Tl3Cl2Br (P-6m2)

The formula and the starting structure were drawn at random, so another structure may well be more stable.

How was it computed?
VASP relaxed the cell in PBE, with PBE PAW potentials (Cl, Br, Tl_d), a 450 eV cutoff, Gaussian smearing of 0.02 eV. A copy was also relaxed with the machine-learned potential PET-OMat-S and LAK (VASP).

Spin-orbit coupling is left out of the properties listed below, though the crystal holds Tl. The formation energy's elemental references include the Br2 molecule.

What does the calculation predict?
Property | PBE | PET-OMat-S | LAK
Band gap (eV) | 2.21 | n/a | 2.80
Formation energy (eV/atom) | −0.988 | −1.092 | n/a
Volume per atom (Å³) | 35.87 | 35.92 | 35.96
Bulk modulus (GPa) | 17 | 17 | n/a
Harmonic-mean electron mass (m_e) | 0.300 | n/a | n/a

In PBE the gap is direct; the valence edge is mainly Tl s, Cl p and Br p; the conduction edge is mainly Tl p. LDA in the program GPAW disagrees on the volume per atom, giving 30.31 Å³.

What is known of its stability?
At 0 K, PBE finds a vibration that is very soft or unstable, though PBE in the program GPAW finds no imaginary vibration at the zone centre.

Where are the atoms?
data_Tl3Cl2Br
_symmetry_space_group_name_H-M 'P-6m2'
_symmetry_Int_Tables_number 187
_cell_length_a 4.522
_cell_length_b 4.522
_cell_length_c 12.154
_cell_angle_alpha 90
_cell_angle_beta 90
_cell_angle_gamma 120
loop_
_atom_site_label
_atom_site_fract_x
_atom_site_fract_y
_atom_site_fract_z
Cl1 0.3333 0.6667 0.3359
Br1 0 0 0
Tl1 0.6667 0.3333 0.1742
Tl2 0.6667 0.3333 0.5

Computing times, on virtual CPUs of a shared server
Method | k-points | One run
PBE (VASP) | 7×7×2 | not given
LDA (GPAW) | 7×7×2 | 59 s on 2 CPUs
LAK (VASP) | 7×7×2 | not given
PET-OMat-S | n/a | under 1 s on 1 CPU
One run is the wall time to compute the 6-atom cell from scratch, at fixed geometry with those k-points, plus any analysis of its bands, orbitals and charges, which differs between methods.